Relaxed structures: P42/mnm IrO2(110) on P6422 TaSi2(10-10)

3 cells of IrO2(110) on 2 of TaSi2(10-10), with [1-10] along [0001]; the film is strained by +3.6% and +0.6% in the plane and −0.3% along its normal. The learned potential PET-MAD placed the film on the substrate, for up to three pairs of terminations. DFT then relaxed up to 6 Å on each side of the interface, with the rest of the substrate held and the rest of the film rigid, and the same atoms of each slab alone.

The interface (24 Ir, 48 O, 36 Si and 18 Ta atoms), relaxed in r2SCAN+rVV10:
126
Lattice="0 6.5525 0 -9.5344 0 0 0 0 38.4" pbc="T T F"
Si -8.162 2.404 7.178
Si -3.395 2.404 7.178
Si -6.132 6.343 7.182
Si -1.365 6.343 7.182
Si -4.768 4.369 7.605
Si -0.001 4.369 7.605
Ta -8.403 0.007 8.332
Ta -3.635 0.007 8.332
Ta -5.897 2.18 8.336
Ta -1.13 2.18 8.336
Si -7.15 4.37 8.957
Si -2.383 4.37 8.957
Si -6.037 0.018 9.763
Si -1.27 0.018 9.763
Si -8.261 2.169 9.762
Si -3.494 2.169 9.762
Ta -4.77 4.369 10.381
Ta -0.003 4.369 10.381
Si -6.005 2.205 11.037
Si -1.238 2.205 11.037
Si -8.296 6.534 11.034
Si -3.529 6.534 11.034
Si -7.152 4.369 11.65
Si -2.385 4.369 11.65
Ta -5.959 0 12.415
Ta -1.192 0 12.415
Ta -8.343 2.184 12.415
Ta -3.575 2.184 12.415
Si -9.526 4.374 13.158
Si -4.775 4.367 13.163
Si -3.651 0.009 13.841
Si -1.123 2.179 13.827
Si -8.407 0.001 13.868
Si -5.898 2.174 13.883
Ta -2.383 4.373 14.427
Ta -7.147 4.378 14.472
Si -8.361 2.176 15.114
Si -3.61 2.198 15.135
Si -1.178 6.548 15.146
Si -5.935 0.015 15.175
Si -9.527 4.408 15.717
Si -4.77 4.357 15.743
Ta -1.099 2.201 16.442
Ta -3.659 0.014 16.498
Ta -8.463 0.02 16.695
Ta -5.859 2.159 16.677
Si -2.352 4.409 17.158
Si -7.134 4.42 17.275
Si -8.382 2.3 17.776
Si -3.154 2.245 17.927
Si -5.886 6.508 18.095
Si -1.62 6.515 18.142
Ta -4.704 4.342 18.488
Ta -0.044 4.472 18.499
O -2.408 2.412 19.441
O -8.672 2.682 19.431
O -5.592 2.719 19.366
O -0.709 4.649 20.446
O -3.929 4.686 20.363
O -7.102 4.721 20.549
Ir -5.539 6.007 20.46
Ir -2.281 5.999 20.459
O -3.927 0.635 20.631
O -7.128 0.716 20.638
Ir -8.649 5.989 20.56
O -0.707 0.633 20.741
Ir -3.967 2.591 20.664
Ir -0.776 2.576 20.673
Ir -7.112 2.725 20.702
O -2.365 2.616 21.854
O -8.732 2.694 21.869
O -5.539 2.701 21.869
O -2.384 5.826 22.549
O -8.726 5.873 22.567
O -5.538 5.898 22.556
O -7.139 1.358 23.772
O -3.959 1.352 23.776
O -0.784 1.351 23.78
Ir -8.731 2.618 23.791
Ir -5.548 2.62 23.791
Ir -2.37 2.612 23.788
O -7.137 3.874 23.789
O -3.956 3.874 23.785
O -0.787 3.87 23.787
Ir -7.13 5.885 23.761
Ir -3.957 5.889 23.757
Ir -0.793 5.881 23.757
O -8.726 5.888 24.966
O -5.548 5.888 24.966
O -2.37 5.888 24.966
O -8.726 2.612 25.717
O -5.548 2.612 25.717
O -2.37 2.612 25.717
O -7.138 0.597 26.933
O -3.959 0.597 26.933
O -0.781 0.597 26.933
Ir -7.137 2.611 26.929
Ir -3.959 2.611 26.929
Ir -0.781 2.611 26.929
O -7.136 4.624 26.938
O -3.958 4.624 26.938
O -0.78 4.624 26.938
Ir -8.726 5.888 26.931
Ir -5.548 5.888 26.931
Ir -2.37 5.888 26.931
O -8.726 2.601 28.122
O -5.548 2.601 28.122
O -2.37 2.601 28.122
O -8.727 5.896 28.876
O -5.549 5.896 28.876
O -2.37 5.896 28.876
Ir -8.726 2.625 30.03
Ir -5.548 2.625 30.03
Ir -2.369 2.625 30.03
Ir -7.136 5.901 30.122
Ir -3.958 5.901 30.122
Ir -0.78 5.901 30.122
O -7.136 1.374 30.164
O -3.958 1.374 30.164
O -0.78 1.374 30.164
O -7.136 3.875 30.166
O -3.958 3.875 30.166
O -0.78 3.875 30.166
O -8.726 5.903 31.258
O -5.548 5.903 31.258
O -2.37 5.903 31.258

The strained slab of P42/mnm IrO2(110) alone (24 Ir and 48 O atoms), relaxed in r2SCAN+rVV10:
72
Lattice="0 6.5525 0 -9.5344 0 0 0 0 25.6" pbc="T T F"
O -8.697 2.637 6.905
O -5.518 2.637 6.905
O -2.34 2.637 6.905
O -7.107 0.617 8.044
O -3.929 0.617 8.044
O -0.751 0.617 8.044
O -7.108 4.657 8.044
O -3.929 4.657 8.044
O -0.751 4.657 8.044
Ir -7.107 2.637 8.059
Ir -3.929 2.637 8.059
Ir -0.751 2.637 8.059
Ir -8.697 5.914 8.14
Ir -5.518 5.913 8.14
Ir -2.34 5.913 8.14
O -8.697 2.635 9.282
O -5.518 2.635 9.282
O -2.34 2.635 9.282
O -8.697 5.904 10.037
O -5.518 5.903 10.037
O -2.34 5.903 10.037
O -7.108 1.376 11.219
O -3.929 1.375 11.219
O -0.751 1.375 11.219
Ir -8.697 2.631 11.219
Ir -5.518 2.631 11.219
Ir -2.34 2.631 11.219
O -7.107 3.886 11.222
O -3.929 3.886 11.222
O -0.751 3.886 11.222
Ir -7.107 5.907 11.228
Ir -3.929 5.907 11.228
Ir -0.751 5.907 11.228
O -8.697 5.906 12.424
O -5.518 5.906 12.424
O -2.34 5.906 12.424
O -8.697 2.63 13.175
O -5.519 2.63 13.175
O -2.341 2.63 13.175
O -7.108 0.615 14.391
O -3.93 0.615 14.391
O -0.752 0.615 14.391
Ir -7.108 2.629 14.387
Ir -3.93 2.629 14.387
Ir -0.751 2.629 14.387
O -7.107 4.642 14.396
O -3.929 4.642 14.396
O -0.751 4.642 14.396
Ir -8.697 5.906 14.389
Ir -5.518 5.906 14.389
Ir -2.34 5.906 14.389
O -8.697 2.619 15.58
O -5.519 2.619 15.58
O -2.341 2.619 15.58
O -8.697 5.914 16.334
O -5.519 5.914 16.334
O -2.341 5.914 16.334
Ir -8.696 2.643 17.488
Ir -5.518 2.643 17.488
Ir -2.34 2.643 17.488
O -7.107 1.392 17.622
O -3.929 1.392 17.622
O -0.751 1.392 17.622
O -7.107 3.893 17.624
O -3.928 3.893 17.624
O -0.75 3.893 17.624
Ir -7.107 5.919 17.58
Ir -3.929 5.919 17.58
Ir -0.75 5.919 17.58
O -8.697 5.921 18.716
O -5.519 5.921 18.716
O -2.341 5.921 18.716

The interface (24 Ir, 48 O, 36 Si and 18 Ta atoms), relaxed in r2SCAN+rVV10:
126
Lattice="0 6.5525 0 -9.5344 0 0 0 0 38.4" pbc="T T F"
Ta -7.15 4.369 7.136
Ta -2.383 4.369 7.136
Si -6.05 0.061 7.445
Si -1.283 0.061 7.445
Si -8.241 2.124 7.449
Si -3.474 2.124 7.449
Si -9.533 4.371 8.088
Si -4.766 4.371 8.088
Ta -5.968 2.202 8.903
Ta -1.201 2.202 8.903
Ta -8.334 6.541 8.897
Ta -3.567 6.541 8.897
Si -7.15 4.37 9.724
Si -2.383 4.37 9.724
Si -8.304 2.187 10.272
Si -3.537 2.187 10.272
Si -5.997 6.548 10.267
Si -1.23 6.548 10.267
Ta -4.768 4.366 10.979
Ta 0 4.366 10.979
Si -8.283 0.004 11.6
Si -3.516 0.004 11.6
Si -6.018 2.18 11.604
Si -1.251 2.18 11.604
Si -7.151 4.368 12.246
Si -2.384 4.368 12.246
Ta -5.959 0 13.001
Ta -1.192 0 13.001
Ta -8.343 2.184 13.001
Ta -3.575 2.184 13.001
Si -4.768 4.37 13.796
Si -0.002 4.37 13.766
Si -8.395 0.011 14.421
Si -3.626 0.012 14.437
Si -5.916 2.178 14.424
Si -1.151 2.189 14.399
Ta -2.384 4.375 15.031
Ta -7.165 4.361 15.059
Si -1.135 0.002 15.727
Si -8.44 2.201 15.725
Si -5.867 6.513 15.721
Si -3.674 2.208 15.768
Si -0.011 4.418 16.445
Si -4.745 4.361 16.483
Ta -1.255 2.205 17.019
Ta -8.226 0.076 17.141
Ta -6.038 2.096 17.069
Ta -3.578 0.053 17.214
Si -7.101 4.339 17.787
Si -2.085 4.422 17.988
Si -1.081 0.036 18.383
Si -5.851 6.231 18.519
Si -8.727 2.107 18.726
Si -3.523 2.23 18.717
O -7.819 3.625 19.266
O -4.446 3.559 19.343
O -1.356 4.125 19.512
O -6.083 5.832 20.275
Ir -4.459 0.597 20.436
O -2.882 1.949 20.351
O -9.271 1.985 20.397
Ir -7.694 0.614 20.461
O -6.089 1.81 20.506
Ir -1.303 0.61 20.557
Ir -6.091 3.74 20.608
Ir -2.931 4.014 20.721
Ir -9.284 4.057 20.715
O -9.261 5.996 20.849
O -2.901 5.975 20.819
O -4.556 3.929 21.838
O -7.658 3.958 21.826
O -1.333 4.101 21.905
O -7.677 0.734 22.525
O -4.513 0.744 22.52
O -1.341 0.818 22.603
Ir -6.099 0.729 23.742
Ir -9.282 0.732 23.759
Ir -2.924 0.727 23.76
O -6.107 2.737 23.774
O -2.928 2.748 23.772
O -9.28 2.751 23.767
Ir -7.685 4.001 23.772
Ir -4.529 3.997 23.778
Ir -1.336 4.014 23.802
O -9.276 5.269 23.796
O -6.103 5.263 23.756
O -2.934 5.267 23.793
O -7.691 0.725 24.961
O -4.512 0.725 24.961
O -1.334 0.725 24.961
O -7.691 4.001 25.712
O -4.513 4.001 25.712
O -1.334 4.001 25.712
Ir -7.691 0.725 26.926
Ir -4.513 0.725 26.926
Ir -1.334 0.725 26.926
O -9.28 1.986 26.928
O -6.102 1.986 26.928
O -2.924 1.986 26.928
Ir -9.28 4 26.924
Ir -6.102 4 26.924
Ir -2.924 4 26.924
O -9.279 6.013 26.933
O -6.101 6.013 26.933
O -2.923 6.013 26.933
O -7.691 3.99 28.117
O -4.513 3.99 28.117
O -1.334 3.99 28.117
O -7.691 0.733 28.87
O -4.513 0.733 28.87
O -1.335 0.733 28.87
Ir -7.69 4.015 30.024
Ir -4.512 4.015 30.024
Ir -1.334 4.015 30.024
Ir -9.279 0.738 30.116
Ir -6.101 0.738 30.116
Ir -2.923 0.738 30.116
O -9.279 2.763 30.159
O -6.101 2.763 30.159
O -2.923 2.763 30.159
O -9.279 5.265 30.161
O -6.101 5.265 30.161
O -2.922 5.265 30.161
O -7.691 0.74 31.253
O -4.513 0.74 31.253
O -1.335 0.74 31.253
